Relaxed surfaces of ZnTe (F-43m)

Miller indices refer to the conventional cell with roughly a = 6.1 Å. A slab's termination, or an adsorbate's site, needn't be the most stable one. Unless it was free, the lattice is the bulk crystal's, which may come from another functional.

A (331) slab (11 Te and 11 Zn atoms), relaxed in r2SCAN+rVV10 with the first 10 atoms held:
22
Lattice="4.3066 0 0 2.1533 9.3861 0 0 0 28.5819" pbc="T T F"
Te 2.153 2.47 11.322
Zn 4.307 0.988 11.671
Te 4.307 5.928 12.719
Zn 2.153 4.446 13.068
Te 0 0 14.116
Zn 4.307 7.904 14.466
Te 2.153 3.458 15.514
Zn 4.307 1.976 15.863
Te 4.307 6.916 16.911
Zn 2.153 5.434 17.26
Te 2.153 1.558 7.026
Zn 4.307 0.576 7.989
Te 4.307 4.989 8.359
Zn 2.153 3.562 8.766
Te 2.153 8.345 10.028
Zn 4.307 6.81 10.131
Te 4.307 0.886 18.305
Zn 4.307 8.788 18.745
Zn 4.307 3.101 19.493
Te 2.153 4.46 19.843
Zn 2.153 6.822 20.905
Te 4.307 8.133 21.319

A (211) slab (24 Te and 24 Zn atoms), relaxed in r2SCAN+rVV10 with the first 20 atoms held:
48
Lattice="8.6133 0 0 0 10.549 0 0 0 29.1786" pbc="T T F"
Te 0 4.395 12.103
Te 4.307 4.395 12.103
Zn 0 7.033 12.103
Zn 4.307 7.033 12.103
Te 2.153 0.879 13.346
Te 6.46 0.879 13.346
Zn 2.153 3.516 13.346
Zn 6.46 3.516 13.346
Zn 0 0 14.589
Zn 4.307 0 14.589
Te 0 7.912 14.589
Te 4.307 7.912 14.589
Te 2.153 4.395 15.833
Te 6.46 4.395 15.833
Zn 2.153 7.033 15.833
Zn 6.46 7.033 15.833
Te 0 0.879 17.076
Te 4.307 0.879 17.076
Zn 0 3.516 17.076
Zn 4.307 3.516 17.076
Te 0 7.696 6.933
Te 2.21 4.262 8.185
Te 6.403 4.262 8.185
Zn 0 9.815 8.161
Zn 1.702 6.673 8.686
Zn 6.912 6.673 8.686
Te 4.307 0.836 9.365
Zn 0 3.752 9.485
Zn 4.307 3.476 9.619
Te 0 1.043 9.845
Zn 2.325 0.116 10.846
Zn 6.288 0.116 10.846
Te 2.159 7.972 10.87
Te 6.454 7.972 10.87
Te 2.229 7.941 18.303
Te 6.384 7.941 18.303
Zn 2.14 0.06 18.404
Zn 6.474 0.06 18.404
Zn 0 6.898 18.973
Te 4.307 4.485 19.537
Te 0 4.386 19.626
Zn 4.307 7.187 19.87
Zn 2.246 3.11 20.195
Zn 6.368 3.11 20.195
Te 1.992 0.729 20.929
Te 6.621 0.729 20.929
Zn 4.307 10.207 21.387
Te 4.307 7.85 22.268
